Relaxed surfaces of K2S10Sc12Ge3P2 (C2/m)

Miller indices refer to the conventional cell with roughly a = 6.5 Å, b = 11.4 Å, c = 16.9 Å, beta = 97.6°. A slab's termination, or an adsorbate's site, needn't be the most stable one. Unless it was free, the lattice is the bulk crystal's, which may come from another functional.

A (001) slab (3 Ge, 2 K, 2 P, 10 S and 12 Sc atoms), relaxed in r2SCAN:
29
Lattice="6.5445 0 0 3.2723 5.6815 0 0 0 32.2981" pbc="T T F"
K 3.276 1.894 8.097
S 7.629 1.908 10.104
S 4.374 3.783 10.105
S 7.624 5.672 10.105
Sc 5.474 1.857 11.423
Sc 8.743 3.826 11.422
Sc 5.406 5.68 11.41
S 3.265 1.891 13.039
S 6.537 3.791 13.038
Ge 6.543 0 13.071
Sc 4.364 0 14.617
Sc 7.609 1.923 14.63
Sc 4.336 3.758 14.63
Ge 2.16 0 16.149
P 5.433 1.896 16.149
P 8.705 3.785 16.149
Sc 6.502 0 17.681
Sc 3.257 1.924 17.668
Sc 6.529 3.758 17.668
Ge 4.322 0 19.227
S 7.6 1.891 19.26
S 4.328 3.791 19.259
Sc 2.187 0.002 20.888
Sc 5.395 1.855 20.877
Sc 8.664 3.824 20.875
S 6.514 0.01 22.193
S 3.219 1.898 22.193
S 6.509 3.773 22.194
K 4.317 3.788 24.201

A (001) slab with K2S10Sc6 beyond the crystal's formula (3 Ge, 4 K, 2 P, 20 S and 18 Sc atoms), relaxed in r2SCAN:
47
Lattice="6.5445 0 0 3.2723 5.6815 0 0 0 42.8135" pbc="T T F"
S 7.6 1.893 8.021
S 4.328 3.788 8.021
Sc 1.831 0 9.454
Sc 5.574 2.166 9.455
Sc 2.302 3.515 9.455
S 6.324 0 10.747
S 3.326 1.736 10.748
S 6.599 3.945 10.748
K 7.595 1.892 13.041
K 4.323 3.79 13.041
S 2.118 0 15.363
S 5.419 1.912 15.362
S 8.691 3.769 15.362
Sc 6.452 0 16.666
Sc 3.25 1.854 16.678
Sc 6.522 3.827 16.678
Ge 4.32 0 18.327
S 7.586 1.891 18.296
S 4.314 3.791 18.296
Sc 2.139 0 19.874
Sc 5.385 1.924 19.887
Sc 8.658 3.757 19.887
Ge 6.481 0 21.407
P 3.209 1.896 21.407
P 6.481 3.785 21.407
Sc 4.279 0 22.939
Sc 7.577 1.924 22.927
Sc 4.305 3.757 22.927
Ge 2.099 0 24.486
S 5.377 1.891 24.518
S 8.649 3.791 24.518
Sc 6.511 0 26.148
Sc 3.168 1.854 26.135
Sc 6.441 3.827 26.135
S 4.3 0 27.451
S 7.544 1.912 27.452
S 4.272 3.769 27.452
K 5.368 1.892 29.773
K 8.64 3.79 29.773
S 0.094 0 32.067
S 3.092 1.736 32.066
S 6.364 3.945 32.066
Sc 4.587 0 33.359
Sc 7.389 2.166 33.359
Sc 4.116 3.515 33.359
S 5.363 1.893 34.793
S 8.635 3.788 34.793

A (001) slab with Ge3P2S10Sc12 beyond the crystal's formula (12 Ge, 6 K, 8 P, 40 S and 48 Sc atoms), relaxed in r2SCAN:
114
Lattice="6.5565 0 0 0.0238 11.3424 0 0 0 49.0363" pbc="T T F"
K 0.034 3.745 8.016
S 5.484 9.415 10.14
S 2.229 11.333 10.144
S 5.484 1.88 10.162
S 2.208 3.751 10.153
S 5.503 5.636 10.15
S 2.209 7.526 10.156
Sc 1.105 9.456 11.345
Sc 1.115 1.822 11.419
Sc 4.376 3.788 11.422
Sc 1.153 5.67 11.422
Sc 4.378 7.533 11.373
Sc 4.425 11.294 11.369
S 3.294 1.88 13.077
S 0.011 3.765 13.084
Ge 3.31 5.649 13.118
S 0.026 7.548 13.073
S 3.302 9.436 13.068
Ge 0.035 11.308 13.108
Sc 2.217 0.025 14.618
Sc 5.478 1.871 14.607
Sc 2.151 3.767 14.626
Sc 5.513 5.703 14.625
Sc 2.207 7.554 14.607
Sc 5.438 9.435 14.617
P 4.365 0.005 16.162
P 1.093 1.896 16.164
Ge 4.377 3.784 16.166
P 1.102 5.68 16.166
P 4.382 7.569 16.165
Ge 1.108 9.457 16.163
Sc 6.538 0.029 17.687
Sc 3.243 1.875 17.671
Sc 0.04 3.807 17.673
Sc 3.275 5.7 17.689
Sc 6.533 7.549 17.673
Sc 3.328 9.478 17.672
Ge 5.447 1.925 19.23
Ge 2.181 7.596 19.231
S 2.167 0.024 19.267
S 2.181 3.807 19.268
S 5.459 5.696 19.268
S 5.471 9.479 19.267
Sc 4.374 0.069 20.88
Sc 1.035 1.922 20.88
Sc 4.384 3.772 20.897
Sc 1.107 5.74 20.88
Sc 4.325 7.593 20.881
Sc 1.118 9.443 20.896
S 6.546 0.018 22.195
S 3.244 1.921 22.199
S 6.557 3.829 22.199
S 3.28 5.689 22.195
S 6.534 7.592 22.199
S 3.291 9.501 22.198
K 2.163 0.035 24.518
K 2.174 3.819 24.518
K 5.453 5.706 24.518
K 5.464 9.491 24.518
S 4.336 0.025 26.837
S 1.093 1.933 26.838
S 4.348 3.836 26.842
S 1.07 5.695 26.838
S 4.383 7.604 26.837
S 1.081 9.507 26.841
Sc 6.51 0.082 28.14
Sc 3.243 5.753 28.14
Sc 3.302 1.931 28.156
Sc 6.52 3.785 28.157
Sc 0.035 7.603 28.156
Sc 3.253 9.456 28.156
S 2.156 0.047 29.768
Ge 5.446 1.929 29.806
S 2.169 3.83 29.769
S 5.447 5.717 29.769
Ge 2.179 7.601 29.805
S 5.458 9.501 29.768
Sc 4.355 3.825 31.349
Sc 1.086 9.496 31.348
Sc 4.297 0.047 31.363
Sc 1.094 1.979 31.365
Sc 1.033 5.718 31.365
Sc 4.384 7.647 31.363
Ge 6.516 0.07 32.87
P 3.244 1.958 32.872
P 6.529 3.849 32.874
Ge 3.253 5.739 32.873
P 6.535 7.627 32.871
P 3.259 9.517 32.87
Sc 2.186 0.086 34.41
Sc 5.416 1.983 34.43
Sc 2.12 3.829 34.418
Sc 5.479 5.761 34.419
Sc 2.153 7.642 34.43
Sc 5.404 9.493 34.411
Ge 4.325 3.888 35.928
Ge 1.051 9.547 35.918
S 4.325 0.088 35.953
S 1.043 1.974 35.96
S 1.058 5.76 35.968
S 4.335 7.648 35.963
Sc 6.518 0.066 37.614
Sc 3.222 2.032 37.618
Sc 3.207 9.527 37.615
Sc 6.492 3.902 37.667
Sc 3.256 5.74 37.692
Sc 6.54 7.663 37.663
S 2.129 0.103 38.883
S 5.409 1.973 38.875
S 2.131 3.863 38.892
S 5.434 5.781 38.896
S 2.152 7.67 38.88
S 5.414 9.56 38.886
K 4.303 0.109 41.02
